Computed properties of Tl2SBr6 (Fm-3m)

Tl2SBr6 was modelled from K2SCl6 (C2/m; itself a constructed crystal) by replacing K by Tl, then replacing Cl by Br.

HSE06: hybrid DFT (our DFT code), gave the structure
r2SCAN: meta-GGA DFT (our DFT code), relaxed for itself
PET-OMAD-S: machine-learned potential, relaxed for itself

Computing times, on virtual CPUs of a shared AMD EPYC server
Method | k-points | One run
HSE06 (our DFT code) | 4×4×4 | 38 s on 2 CPUs
r2SCAN (our DFT code) | 4×4×4 | 21 s on 1 CPU
LAK (VASP) | 4×4×4 | not given
LC-ωPBE (our DFT code) | 3×3×3 | 57 s on 1 CPU
PET-OMAD-S | n/a | 1.7 s on 1 CPU
One run is the wall time to compute the 9-atom cell from scratch, at fixed geometry with those k-points, plus any analysis of its bands, orbitals and charges, which differs between methods. Semilocal runs correct the energies, forces and stresses of LC-ωPBE (our DFT code) for a coarse k-mesh, and a single run's time leaves them out.

A machine-learned potential finds that this structure, once disturbed, distorts and gains at least 5 meV per atom. Spin-orbit coupling is left out of the properties listed below, though the crystal holds Tl. The formation energy's elemental references include the Br2 molecule and the S8 molecule.

Method | Band gap (eV) | Formation energy (eV/atom) | Volume per atom (Å³) | Bulk modulus (GPa)
HSE06 | 2.23 | −0.413 | 31.42 | n/a
r2SCAN | 1.50 | −0.570 | 30.38 | n/a
PET-OMAD-S | n/a | −0.509 | 28.23 | 21

In HSE06 the gap is indirect. LC-ωPBE typically makes a semiconductor's gap 4.5 eV too wide. The hybrid LC-ωPBE in our DFT code disagrees on the band gap, giving 6.36 eV. Local-orbital LDA in the program SIESTA disagrees on the formation energy, giving −0.840 eV/atom.

At 0 K, HSE06 finds a vibration that is very soft or unstable, though the hybrid LC-ωPBE in our DFT code finds no imaginary vibration at the zone centre.

The crystal is cubic (Fm-3m). Its primitive cell in fractional coordinates:
a, b, c = 7.368, 7.368, 7.368 Å; α, β, γ = 120°, 120°, 60°
S 0 0 0
Br 0.2376 0.2376 0.2376
Br 0.7624 0.7624 0.7624
Br 0.7624 0.2376 0.7624
Br 0.2376 0.7624 0.2376
Br 0.7624 0.2376 0.2376
Br 0.2376 0.7624 0.7624
Tl 0.25 0.25 0.75
Tl 0.75 0.75 0.25